Relaxed structures from a DFT study of Ti on Si's site at the C core of the basal 30° Shockley partial in SiC (P63mc)

They can include metastable forms and reference structures, such as a clean host or a free molecule. Learned potentials proposed many of the starting structures, and made any amorphous part.

The defect in the dipole's cell (C448Si447Ti, charge -2, net moment 2 μB), relaxed in r2SCAN:
896
Lattice="19.1785 -20.1684 -0.681 18.2296 20.1684 0.7312 0 0 12.3107" pbc="T T T"
Si 11.853 0.219 0.041
Si 20.818 -2.2 0.131
C 15.403 -0.339 0.079
C 17.267 -17.957 0.191
Si 20.831 -17.331 0.195
C 20.899 -5.354 0.242
Si 19.106 -4.73 0.229
C 19.056 -2.836 0.157
C 24.433 -2.8 0.184
Si 15.489 -2.227 0.195
Si 26.209 -2.136 0.195
C 15.551 -15.435 0.289
C 20.885 -15.44 0.25
Si 19.112 -14.811 0.263
C 19.142 -12.913 0.297
C 24.501 -12.924 0.316
Si 15.587 -12.292 0.331
Si 20.925 -12.291 0.296
C 15.593 -10.407 0.33
C 20.932 -10.397 0.304
Si 17.37 -9.776 0.306
Si 22.714 -9.762 0.324
C 17.365 -7.884 0.287
C 22.707 -7.86 0.317
Si 15.585 -7.268 0.302
Si 20.919 -7.245 0.284
C 15.569 -5.388 0.276
Si 13.787 -4.773 0.325
Si 24.474 -4.695 0.277
C 13.755 -2.9 0.298
C 13.807 -12.906 0.371
C 10.256 -10.395 0.433
C 26.287 -10.401 0.382
Si 12.037 -9.778 0.382
Si 28.07 -9.767 0.446
C 12.033 -7.899 0.363
Si 10.252 -7.29 0.427
Si 26.285 -7.21 0.39
C 10.246 -5.425 0.438
C 26.281 -5.298 0.357
Si 10.244 -2.338 0.388
C 28.066 -7.854 0.473
Si 8.476 -4.79 0.508
Si 29.896 -4.698 0.541
C 31.673 -5.35 0.594
C 8.476 -2.918 0.555
C 29.94 -2.801 0.602
Si 8.646 0.237 0.64
C 3.216 -2.845 0.67
Si 4.996 -2.218 0.658
Si 31.754 -2.19 0.688
C 5.058 -0.325 0.762
C 31.879 -0.298 0.836
Si 3.316 0.316 0.782
Si 35.419 0.324 0.837
Si 30.143 0.346 0.91
C 3.419 2.205 0.872
Si 7.045 2.788 0.934
C 8.838 2.115 0.986
C 30.201 2.242 1.026
Si 33.738 2.845 0.962
C 7.086 4.688 0.992
Si 5.301 5.338 0.963
Si 7.111 7.86 1.039
Si 28.48 2.97 1.143
Si 10.694 5.291 1.109
Si 32.018 5.371 1.073
C 10.689 7.212 1.118
C 12.493 4.674 1.237
C 28.489 4.826 1.166
Si 26.71 5.418 1.243
C 26.708 7.295 1.235
Si 12.471 7.851 1.196
Si 28.488 7.901 1.177
C 12.463 9.755 1.209
Si 24.926 10.398 1.232
C 24.928 12.278 1.23
Si 12.472 12.924 1.244
C 24.997 2.252 1.315
Si 12.515 2.767 1.318
C 17.864 4.724 1.349
C 23.181 4.752 1.321
Si 16.073 5.343 1.313
Si 21.403 5.371 1.339
C 16.052 7.243 1.274
C 21.383 7.263 1.307
Si 17.826 7.873 1.298
Si 23.153 7.895 1.285
C 17.817 9.764 1.289
C 23.149 9.775 1.268
Si 14.247 10.389 1.256
Si 19.596 10.398 1.291
C 14.252 12.291 1.278
C 19.603 12.291 1.3
Si 17.827 12.915 1.307
Si 23.159 12.909 1.274
C 17.852 14.804 1.339
C 23.173 14.791 1.307
Si 16.081 15.439 1.337
Si 21.41 15.433 1.34
Si 25.075 0.353 1.435
C 14.337 2.181 1.404
C 19.706 2.214 1.422
Si 17.914 2.833 1.415
Si 23.223 2.864 1.37
C 16.131 17.333 1.399
Si 17.921 17.966 1.417
C 23.345 -0.297 1.524
Si 19.808 0.319 1.529
C 17.999 19.859 1.496
C 18.066 -0.324 1.567
Si 14.45 0.285 1.586
C 19.927 -17.958 1.719
Si 18.164 -17.329 1.739
C 16.401 -2.853 1.733
C 21.733 -2.823 1.693
Si 18.152 -2.212 1.684
Si 23.502 -2.181 1.687
C 12.67 -0.364 1.697
C 18.214 -15.439 1.796
Si 16.446 -14.809 1.828
Si 21.79 -14.816 1.798
C 21.819 -12.914 1.832
Si 18.253 -12.292 1.84
C 18.261 -10.403 1.843
Si 20.039 -9.769 1.84
C 20.032 -7.873 1.825
Si 18.249 -7.255 1.818
C 18.229 -5.368 1.782
C 23.583 -5.334 1.818
Si 16.443 -4.744 1.795
Si 21.783 -4.718 1.774
C 27.207 -2.72 1.815
Si 12.834 -2.246 1.815
C 16.472 -12.915 1.862
Si 12.926 -12.279 1.92
Si 23.606 -12.294 1.852
C 12.928 -10.402 1.912
C 23.61 -10.394 1.869
Si 14.704 -9.776 1.872
Si 25.393 -9.759 1.911
C 14.696 -7.888 1.851
C 25.388 -7.846 1.918
Si 12.913 -7.275 1.891
Si 23.598 -7.23 1.86
C 12.896 -5.397 1.879
Si 27.192 -4.653 1.902
Si 9.364 -9.778 1.982
C 9.361 -7.904 1.972
Si 7.589 -7.278 2.031
Si 28.965 -7.223 2.03
C 28.976 -5.317 2.048
Si 11.117 -4.77 1.961
C 11.075 -2.857 1.982
C 7.595 -5.406 2.058
Si 5.837 -4.75 2.113
Si 7.659 -2.259 2.134
Si 29.052 -2.158 2.142
Si 32.581 -4.722 2.157
C 5.87 -2.858 2.174
C 32.631 -2.826 2.226
Si 2.346 -2.206 2.219
C 7.798 -0.368 2.228
Si 34.431 -2.199 2.265
C 2.413 -0.313 2.299
Si 0.663 0.322 2.318
Si 6.012 0.29 2.29
Si 27.635 0.55 2.347
C 34.519 -0.306 2.365
Si 32.762 0.332 2.402
C 6.118 2.178 2.442
Si 4.338 2.822 2.428
C 29.273 -0.293 2.455
C 32.843 2.219 2.496
C 4.391 4.716 2.486
Si 9.776 2.723 2.606
Si 31.092 2.86 2.568
C 9.789 4.647 2.616
C 31.124 4.749 2.618
Si 7.998 5.309 2.554
C 8.007 7.224 2.583
Si 9.792 7.849 2.647
C 27.618 2.368 2.706
Si 29.371 5.415 2.698
C 13.374 7.229 2.748
C 29.377 7.293 2.709
C 9.786 9.758 2.674
Si 11.568 10.394 2.739
Si 25.851 2.917 2.825
C 25.825 4.79 2.799
Si 13.39 5.322 2.779
Si 24.053 5.395 2.844
C 18.721 7.254 2.844
C 24.042 7.28 2.822
Si 15.152 7.863 2.801
Si 20.492 7.883 2.843
Si 25.817 7.901 2.78
C 15.143 9.758 2.8
C 20.485 9.769 2.829
C 25.814 9.774 2.763
Si 16.924 10.393 2.825
Si 22.262 10.402 2.811
C 11.569 12.302 2.767
C 16.931 12.29 2.84
C 22.267 12.29 2.815
Si 15.152 12.915 2.827
Si 20.495 12.915 2.841
C 11.604 2.13 2.868
C 22.357 2.23 2.927
Si 15.235 2.818 2.931
Si 20.576 2.846 2.947
C 15.19 4.711 2.852
C 20.526 4.735 2.889
Si 18.743 5.358 2.881
C 15.178 14.807 2.86
C 20.516 14.801 2.873
Si 18.749 15.437 2.888
C 18.793 17.329 2.946
C 26.054 -0.247 2.99
Si 22.448 0.335 3.043
C 17.038 2.203 2.964
C 15.413 -0.34 3.119
C 20.706 -0.312 3.087
Si 17.153 0.306 3.079
C 19.056 -2.836 3.237
Si 20.817 -2.2 3.211
C 17.267 -17.957 3.269
Si 20.832 -17.332 3.27
C 20.886 -15.441 3.327
Si 19.113 -14.811 3.34
C 15.566 -5.382 3.349
C 20.899 -5.354 3.321
Si 19.106 -4.73 3.308
C 13.75 -2.877 3.341
C 24.449 -2.787 3.26
Si 15.496 -2.227 3.257
Si 26.237 -2.117 3.279
Si 11.795 0.246 3.278
C 15.552 -15.435 3.366
C 13.808 -12.906 3.448
C 19.142 -12.914 3.374
C 24.499 -12.921 3.393
Si 15.587 -12.292 3.408
Si 20.926 -12.291 3.373
C 15.593 -10.407 3.405
C 20.932 -10.398 3.382
Si 17.37 -9.775 3.383
Si 22.714 -9.763 3.401
C 12.032 -7.9 3.441
C 17.364 -7.882 3.363
C 22.706 -7.861 3.394
Si 15.583 -7.265 3.38
Si 20.919 -7.245 3.362
C 26.283 -5.298 3.433
Si 13.785 -4.764 3.391
Si 24.48 -4.689 3.354
C 10.255 -10.394 3.512
C 26.287 -10.4 3.459
Si 12.037 -9.779 3.458
Si 28.07 -9.766 3.523
C 28.067 -7.853 3.55
Si 10.252 -7.29 3.496
Si 26.285 -7.21 3.466
C 10.248 -5.423 3.508
Si 8.477 -4.791 3.596
Si 29.894 -4.699 3.623
Si 10.233 -2.32 3.616
C 31.672 -5.35 3.672
C 8.474 -2.919 3.661
C 3.218 -2.844 3.742
C 29.935 -2.803 3.692
Si 4.998 -2.218 3.729
Si 31.748 -2.186 3.773
C 5.075 -0.325 3.805
Si 3.324 0.315 3.84
C 31.859 -0.294 3.933
Si 8.59 0.261 3.856
Si 35.421 0.324 3.915
C 3.422 2.204 3.946
Si 30.103 0.354 4.005
Si 7.032 2.803 4.019
Si 33.739 2.845 4.039
Si 5.298 5.343 4.041
C 8.809 2.14 4.077
C 30.203 2.24 4.111
C 7.08 4.698 4.071
Si 7.11 7.861 4.117
C 10.22 -0.507 4.154
Si 28.475 2.927 4.23
C 28.484 4.801 4.247
Si 10.697 5.297 4.185
Si 32.019 5.371 4.151
C 10.69 7.216 4.194
C 12.502 4.692 4.309
Si 26.712 5.412 4.321
C 26.709 7.292 4.313
Si 12.472 7.854 4.271
Si 28.488 7.903 4.256
C 12.464 9.757 4.285
C 23.149 9.775 4.345
Si 14.248 10.39 4.333
Si 24.926 10.399 4.31
C 24.928 12.279 4.308
Si 12.472 12.924 4.322
C 24.997 2.261 4.39
Si 12.534 2.794 4.397
Si 23.223 2.865 4.445
C 17.864 4.724 4.426
C 23.18 4.753 4.398
Si 16.074 5.346 4.391
Si 21.402 5.372 4.416
C 16.052 7.245 4.351
C 21.383 7.264 4.385
Si 17.826 7.874 4.376
Si 23.153 7.895 4.362
C 17.818 9.764 4.366
Si 19.596 10.398 4.369
C 14.253 12.291 4.356
C 19.603 12.291 4.378
Si 17.827 12.915 4.385
Si 23.159 12.91 4.351
C 17.852 14.804 4.417
C 23.173 14.791 4.381
Si 16.081 15.439 4.415
Si 21.41 15.433 4.416
Si 25.113 0.37 4.497
C 14.359 2.191 4.476
C 19.706 2.215 4.5
Si 17.914 2.833 4.495
C 16.131 17.333 4.476
Si 17.922 17.966 4.496
C 18.055 -0.322 4.643
C 23.364 -0.289 4.585
Si 14.543 0.293 4.645
Si 19.803 0.319 4.607
C 18 19.859 4.576
C 12.853 -0.368 4.718
C 19.93 -17.959 4.797
Si 18.165 -17.33 4.817
C 16.392 -2.848 4.808
C 21.737 -2.82 4.768
Si 18.147 -2.21 4.76
Si 23.507 -2.173 4.76
C 18.215 -15.44 4.873
Si 16.446 -14.809 4.906
Si 21.787 -14.812 4.876
C 16.472 -12.914 4.939
C 21.817 -12.912 4.91
Si 18.253 -12.292 4.918
Si 23.605 -12.293 4.93
C 18.26 -10.403 4.921
C 23.61 -10.393 4.946
Si 14.708 -9.78 4.949
Si 20.039 -9.769 4.918
C 14.706 -7.898 4.928
C 20.031 -7.872 4.903
Si 18.247 -7.254 4.896
Si 23.598 -7.229 4.936
C 18.226 -5.367 4.859
C 23.584 -5.334 4.893
Si 16.439 -4.74 4.873
Si 21.785 -4.716 4.851
C 27.198 -2.731 4.896
Si 12.881 -2.259 4.886
Si 12.926 -12.278 4.997
C 12.929 -10.4 4.99
Si 25.393 -9.757 4.988
C 25.388 -7.844 4.995
Si 12.929 -7.289 4.967
C 12.928 -5.425 4.951
Si 11.156 -4.835 5.033
Si 27.189 -4.657 4.98
C 11.171 -3.006 5.042
Si 9.366 -9.772 5.061
C 9.364 -7.893 5.051
Si 7.589 -7.277 5.11
Si 28.965 -7.224 5.108
C 7.591 -5.406 5.137
C 28.973 -5.32 5.127
Si 5.83 -4.753 5.191
Si 32.583 -4.723 5.234
Si 7.607 -2.246 5.215
Si 29.023 -2.146 5.221
C 5.845 -2.868 5.252
C 32.636 -2.829 5.302
Si 2.354 -2.206 5.297
Si 34.433 -2.199 5.342
C 7.62 -0.354 5.318
C 2.434 -0.313 5.375
C 34.525 -0.307 5.44
Si 0.672 0.321 5.395
Si 5.931 0.306 5.379
C 29.16 -0.263 5.516
Si 32.773 0.333 5.471
C 6.094 2.192 5.52
Si 4.329 2.832 5.506
C 32.846 2.22 5.574
Si 31.096 2.863 5.642
C 4.385 4.723 5.564
Si 8 5.312 5.632
Si 9.797 2.741 5.673
C 9.794 4.66 5.691
C 31.126 4.751 5.695
C 8.007 7.228 5.661
Si 9.791 7.853 5.724
C 27.589 2.372 5.78
Si 29.372 5.417 5.767
C 13.375 7.241 5.823
C 29.378 7.294 5.783
C 9.786 9.76 5.751
C 25.816 9.777 5.841
Si 11.569 10.394 5.817
C 11.569 12.302 5.845
C 10.256 -0.504 5.902
C 11.64 2.161 5.92
Si 25.837 2.928 5.9
C 15.19 4.718 5.931
C 25.82 4.797 5.879
Si 13.393 5.339 5.856
Si 24.05 5.399 5.922
C 18.72 7.254 5.922
C 24.041 7.283 5.899
Si 15.153 7.867 5.878
Si 20.492 7.883 5.921
Si 25.818 7.903 5.857
C 15.144 9.761 5.878
C 20.485 9.77 5.907
Si 16.925 10.394 5.903
Si 22.262 10.403 5.889
C 16.932 12.291 5.918
C 22.268 12.291 5.893
Si 15.153 12.915 5.905
Si 20.496 12.916 5.919
C 15.179 14.806 5.938
C 25.948 -0.285 6.045
C 17.039 2.207 6.045
C 22.36 2.23 6.005
Si 15.233 2.824 6.014
Si 20.577 2.846 6.025
C 20.527 4.735 5.966
Si 18.743 5.358 5.96
C 20.517 14.802 5.951
Si 18.75 15.437 5.966
C 18.797 17.331 6.024
Si 22.458 0.335 6.112
Si 27.59 0.554 6.143
C 15.426 -0.33 6.215
C 20.71 -0.312 6.162
Si 11.896 0.265 6.182
Si 17.158 0.31 6.17
C 17.267 -17.957 6.347
Si 20.833 -17.332 6.35
C 19.056 -2.835 6.313
C 24.433 -2.799 6.339
Si 15.497 -2.219 6.344
Si 20.818 -2.199 6.287
C 15.551 -15.435 6.444
C 20.886 -15.441 6.405
Si 19.113 -14.811 6.418
C 17.364 -7.882 6.442
Si 20.919 -7.244 6.439
C 15.567 -5.382 6.429
C 20.899 -5.353 6.397
Si 19.106 -4.729 6.385
Si 24.474 -4.695 6.433
C 13.755 -2.877 6.429
Si 26.209 -2.136 6.351
C 13.807 -12.906 6.526
C 19.142 -12.914 6.452
C 24.499 -12.922 6.47
Si 15.587 -12.291 6.487
Si 20.926 -12.291 6.451
C 15.593 -10.406 6.485
C 20.933 -10.397 6.46
C 26.286 -10.397 6.536
Si 12.037 -9.776 6.537
Si 17.37 -9.774 6.461
Si 22.714 -9.762 6.479
C 12.033 -7.896 6.518
C 22.707 -7.859 6.472
Si 15.583 -7.263 6.458
Si 26.285 -7.21 6.545
C 26.281 -5.298 6.512
Si 13.786 -4.758 6.471
Si 10.259 -2.299 6.517
C 10.257 -10.394 6.589
Si 28.07 -9.766 6.601
C 28.066 -7.853 6.628
Si 10.254 -7.281 6.583
C 10.252 -5.409 6.593
C 31.673 -5.35 6.749
Si 8.483 -4.779 6.663
Si 29.895 -4.698 6.696
C 8.493 -2.902 6.706
C 3.22 -2.844 6.825
C 29.939 -2.801 6.757
Si 5.001 -2.217 6.814
Si 31.754 -2.19 6.844
Si 8.686 0.256 6.771
C 5.075 -0.325 6.914
Si 3.326 0.316 6.936
C 31.879 -0.298 6.992
Si 35.419 0.324 6.993
C 3.422 2.205 7.027
Si 30.143 0.346 7.066
C 8.833 2.133 7.129
Si 7.044 2.793 7.084
Si 33.739 2.845 7.118
C 7.082 4.694 7.146
Si 5.299 5.34 7.118
C 30.2 2.242 7.182
Si 32.019 5.371 7.229
Si 7.108 7.866 7.193
Si 28.48 2.971 7.299
C 28.489 4.826 7.321
Si 10.692 5.308 7.266
C 10.687 7.224 7.271
Si 28.489 7.902 7.333
C 12.501 4.718 7.378
Si 26.71 5.418 7.398
C 16.051 7.246 7.43
C 26.708 7.296 7.39
Si 12.471 7.855 7.351
Si 23.153 7.895 7.44
C 12.464 9.757 7.364
C 17.818 9.765 7.444
C 23.149 9.775 7.423
Si 14.248 10.39 7.411
Si 19.596 10.399 7.447
Si 24.926 10.399 7.387
C 14.253 12.292 7.434
C 24.927 12.278 7.385
Si 12.472 12.924 7.4
Si 23.159 12.91 7.43
C 24.997 2.252 7.471
Si 12.512 2.822 7.467
Si 23.222 2.864 7.526
C 17.863 4.725 7.506
C 23.18 4.752 7.476
Si 16.072 5.347 7.472
Si 21.402 5.371 7.495
C 21.383 7.263 7.463
Si 17.825 7.874 7.454
C 19.603 12.292 7.456
Si 17.827 12.916 7.463
C 17.852 14.804 7.495
C 23.174 14.792 7.463
Si 16.081 15.439 7.493
Si 21.411 15.433 7.496
Si 25.074 0.353 7.591
C 14.34 2.201 7.553
C 19.706 2.215 7.578
Si 17.914 2.834 7.574
C 16.131 17.333 7.554
Si 17.922 17.966 7.573
C 12.76 -0.366 7.725
C 18.062 -0.322 7.725
C 23.344 -0.297 7.68
Si 14.472 0.3 7.719
Si 19.806 0.319 7.687
C 17.999 19.859 7.651
C 21.732 -2.823 7.849
Si 18.149 -2.21 7.839
Si 23.501 -2.181 7.843
C 19.928 -17.958 7.874
Si 18.165 -17.329 7.894
C 18.228 -5.367 7.936
Si 16.442 -4.74 7.95
Si 21.782 -4.718 7.93
C 16.397 -2.849 7.887
C 18.215 -15.439 7.951
Si 16.447 -14.809 7.983
Si 21.791 -14.816 7.954
C 16.473 -12.914 8.017
C 21.819 -12.914 7.988
Si 18.253 -12.292 7.995
Si 23.605 -12.293 8.008
C 18.261 -10.403 7.998
C 23.609 -10.393 8.024
Si 14.703 -9.773 8.027
Si 20.039 -9.768 7.995
C 14.695 -7.884 8.006
C 20.032 -7.872 7.98
Si 12.913 -7.265 8.044
Si 18.248 -7.254 7.973
Si 23.598 -7.229 8.015
C 12.896 -5.382 8.028
C 23.583 -5.333 7.974
C 27.207 -2.72 7.97
Si 12.844 -2.212 7.961
Si 12.926 -12.278 8.075
C 12.928 -10.401 8.067
Si 9.365 -9.775 8.136
Si 25.393 -9.758 8.067
C 9.362 -7.901 8.125
C 25.388 -7.845 8.073
Si 11.118 -4.742 8.117
Si 27.191 -4.653 8.057
C 11.075 -2.807 8.136
Si 7.59 -7.275 8.184
Si 28.965 -7.223 8.186
C 7.598 -5.403 8.209
C 28.976 -5.317 8.204
Si 5.841 -4.746 8.268
Si 32.581 -4.722 8.313
C 5.878 -2.854 8.327
Si 7.673 -2.254 8.29
Si 29.052 -2.158 8.298
C 32.631 -2.826 8.381
Si 2.348 -2.205 8.374
Si 34.431 -2.199 8.42
C 7.837 -0.364 8.377
Si 6.033 0.291 8.445
C 2.417 -0.313 8.451
C 34.519 -0.306 8.52
Si 0.665 0.322 8.472
Si 27.635 0.55 8.502
C 29.273 -0.293 8.61
Si 32.761 0.331 8.557
C 6.122 2.18 8.595
Si 4.342 2.821 8.583
C 4.391 4.717 8.642
C 32.843 2.219 8.652
Si 9.762 2.763 8.744
Si 31.093 2.86 8.723
Si 7.988 5.327 8.709
C 8 7.237 8.738
C 9.765 4.682 8.767
C 31.124 4.749 8.773
Si 9.789 7.853 8.803
C 9.786 9.761 8.83
C 27.618 2.368 8.862
Si 13.389 5.33 8.938
Si 29.371 5.415 8.853
C 13.374 7.236 8.906
C 29.377 7.293 8.864
Si 25.818 7.902 8.935
C 25.815 9.775 8.918
Si 11.568 10.394 8.895
C 11.569 12.302 8.923
C 11.567 2.299 8.964
Si 25.851 2.917 8.981
C 15.187 4.712 9.01
C 20.525 4.735 9.045
C 25.826 4.79 8.955
Si 18.742 5.358 9.038
Si 24.053 5.395 9
C 18.72 7.254 9
C 24.042 7.281 8.977
Si 15.152 7.865 8.958
Si 20.492 7.883 8.999
C 15.144 9.76 8.956
C 20.485 9.769 8.984
Si 16.924 10.394 8.981
Si 22.262 10.402 8.967
C 16.931 12.291 8.996
C 22.267 12.29 8.97
Si 15.152 12.916 8.983
Si 20.495 12.916 8.996
C 15.178 14.807 9.016
C 20.516 14.801 9.028
Si 18.749 15.437 9.044
C 26.054 -0.247 9.145
C 17.036 2.204 9.12
C 22.355 2.229 9.083
Si 15.229 2.816 9.088
Si 20.574 2.846 9.103
C 18.794 17.33 9.101
C 20.701 -0.312 9.245
Si 17.143 0.306 9.24
Si 22.446 0.335 9.199
C 15.403 -0.338 9.277
C 17.267 -17.957 9.424
Si 20.834 -17.332 9.425
C 19.053 -2.836 9.393
C 24.449 -2.787 9.415
Si 15.487 -2.224 9.414
Si 20.814 -2.2 9.367
Si 26.237 -2.117 9.434
Ti 11.7 0.291 9.387
C 15.552 -15.435 9.521
C 20.886 -15.44 9.483
Si 19.113 -14.811 9.495
C 19.142 -12.914 9.53
C 24.497 -12.919 9.549
Si 20.926 -12.291 9.528
C 20.932 -10.397 9.537
Si 17.37 -9.774 9.538
C 17.364 -7.882 9.518
C 22.706 -7.861 9.55
Si 15.583 -7.264 9.535
Si 20.918 -7.245 9.518
C 15.566 -5.382 9.504
C 20.897 -5.354 9.476
Si 13.785 -4.758 9.544
Si 19.105 -4.73 9.464
Si 24.48 -4.689 9.51
C 13.745 -2.877 9.494
C 13.808 -12.906 9.603
Si 15.587 -12.291 9.562
C 15.593 -10.406 9.559
C 26.286 -10.398 9.616
Si 12.037 -9.776 9.613
Si 22.714 -9.763 9.557
C 12.033 -7.897 9.594
Si 10.254 -7.285 9.648
Si 26.285 -7.21 9.622
C 26.283 -5.298 9.588
C 10.256 -10.392 9.666
Si 28.07 -9.766 9.68
C 28.067 -7.853 9.706
C 10.249 -5.418 9.659
Si 8.477 -4.789 9.75
C 31.672 -5.351 9.828
Si 29.894 -4.699 9.779
C 8.471 -2.925 9.815
C 29.935 -2.803 9.847
Si 10.225 -2.289 9.812
C 3.22 -2.843 9.896
Si 5.002 -2.217 9.883
Si 31.749 -2.186 9.928
C 5.078 -0.323 9.956
Si 3.327 0.316 9.992
Si 8.598 0.261 10.039
C 31.859 -0.294 10.088
Si 35.421 0.324 10.07
C 3.424 2.205 10.101
Si 30.103 0.354 10.161
C 8.806 2.151 10.228
Si 7.032 2.807 10.173
Si 33.739 2.845 10.194
C 7.075 4.704 10.226
Si 5.295 5.345 10.197
C 30.203 2.24 10.266
Si 10.692 5.297 10.338
Si 32.019 5.372 10.306
C 10.688 7.217 10.35
Si 7.107 7.865 10.273
Si 28.475 2.927 10.386
C 28.484 4.801 10.402
Si 12.471 7.852 10.431
Si 28.488 7.904 10.411
C 12.464 9.755 10.443
C 10.146 -0.552 10.517
C 24.997 2.261 10.545
Si 12.518 2.784 10.528
C 12.5 4.695 10.471
Si 16.07 5.343 10.549
Si 26.712 5.413 10.476
C 16.05 7.244 10.509
C 21.383 7.264 10.54
C 26.709 7.293 10.468
Si 17.825 7.873 10.532
Si 23.153 7.896 10.517
C 17.817 9.764 10.522
C 23.149 9.775 10.5
Si 14.247 10.389 10.489
Si 19.595 10.398 10.524
Si 24.926 10.4 10.464
C 14.253 12.291 10.511
C 19.603 12.291 10.534
C 24.928 12.28 10.461
Si 12.472 12.923 10.477
Si 17.827 12.915 10.541
Si 23.159 12.911 10.505
C 23.174 14.792 10.535
C 14.344 2.178 10.628
Si 23.223 2.865 10.6
C 17.862 4.723 10.584
C 23.18 4.753 10.553
Si 21.402 5.372 10.571
C 17.852 14.804 10.573
Si 16.081 15.439 10.57
Si 21.411 15.434 10.571
C 16.132 17.333 10.631
C 23.364 -0.289 10.74
Si 25.113 0.37 10.652
C 19.703 2.214 10.657
Si 17.91 2.831 10.651
Si 17.922 17.966 10.65
C 18 19.859 10.729
C 18.045 -0.323 10.805
Si 14.496 0.27 10.806
Si 19.795 0.318 10.765
C 21.736 -2.82 10.923
Si 18.142 -2.211 10.918
Si 23.506 -2.174 10.915
C 19.93 -17.959 10.952
Si 18.165 -17.33 10.972
C 18.215 -15.439 11.029
Si 21.787 -14.811 11.033
C 18.225 -5.367 11.015
C 23.584 -5.334 11.048
Si 16.436 -4.741 11.029
Si 21.785 -4.716 11.006
C 16.386 -2.849 10.967
C 12.855 -0.461 10.975
Si 16.446 -14.809 11.061
C 16.472 -12.914 11.094
C 21.817 -12.912 11.066
Si 18.253 -12.292 11.073
Si 23.605 -12.293 11.086
C 12.929 -10.4 11.145
C 18.26 -10.403 11.076
C 23.609 -10.393 11.103
Si 14.708 -9.781 11.104
Si 20.039 -9.769 11.073
Si 25.393 -9.758 11.145
C 14.707 -7.899 11.084
C 20.031 -7.872 11.058
Si 12.93 -7.289 11.122
Si 18.246 -7.255 11.051
Si 23.598 -7.229 11.091
C 12.929 -5.427 11.108
Si 27.189 -4.657 11.135
C 27.198 -2.731 11.051
Si 12.876 -2.29 11.067
Si 12.926 -12.278 11.152
Si 9.366 -9.772 11.214
C 9.364 -7.894 11.203
C 25.388 -7.844 11.151
Si 11.152 -4.843 11.191
C 11.163 -3.025 11.218
Si 7.588 -7.278 11.263
Si 28.965 -7.224 11.264
C 7.589 -5.41 11.29
C 28.973 -5.321 11.282
Si 5.83 -4.753 11.346
Si 32.583 -4.723 11.389
C 5.842 -2.868 11.408
Si 7.604 -2.243 11.369
Si 29.023 -2.146 11.377
C 32.636 -2.829 11.457
Si 2.354 -2.206 11.451
Si 34.434 -2.199 11.497
C 2.433 -0.312 11.527
C 7.59 -0.349 11.49
Si 0.672 0.321 11.549
Si 5.915 0.31 11.539
C 34.525 -0.307 11.595
Si 32.773 0.333 11.626
C 29.161 -0.263 11.671
C 6.093 2.196 11.678
C 32.847 2.22 11.729
Si 4.328 2.835 11.663
C 4.384 4.725 11.72
Si 9.791 2.73 11.826
Si 31.096 2.863 11.797
C 9.793 4.651 11.848
C 31.126 4.751 11.85
Si 8 5.309 11.786
C 8.007 7.225 11.816
C 27.589 2.372 11.935
Si 29.372 5.417 11.922
C 29.378 7.294 11.938
Si 9.791 7.849 11.88
C 9.786 9.758 11.908
C 25.82 4.797 12.034
Si 13.387 5.322 12.018
C 13.373 7.23 11.986
Si 15.151 7.862 12.036
Si 25.818 7.903 12.012
C 15.143 9.758 12.034
C 25.815 9.777 11.995
Si 11.568 10.393 11.973
Si 22.262 10.403 12.044
C 11.569 12.301 12.001
C 22.268 12.291 12.048
C 11.626 2.129 12.068
Si 25.837 2.928 12.055
C 15.186 4.707 12.089
C 20.527 4.735 12.121
Si 18.743 5.357 12.114
Si 24.05 5.399 12.077
C 18.721 7.253 12.077
C 24.041 7.283 12.054
Si 20.492 7.883 12.076
C 20.486 9.769 12.062
Si 16.924 10.393 12.058
C 16.931 12.29 12.073
Si 15.152 12.915 12.061
Si 20.496 12.916 12.073
C 15.179 14.806 12.093
C 20.518 14.802 12.105
Si 18.75 15.437 12.121
C 10.204 -0.544 12.176
C 25.948 -0.285 12.2
C 17.032 2.202 12.202
C 22.359 2.229 12.16
Si 15.224 2.81 12.164
Si 20.576 2.845 12.18
C 18.796 17.331 12.179
C 20.71 -0.312 12.316
Si 17.142 0.305 12.333
Si 22.458 0.335 12.266
Si 27.59 0.554 12.298
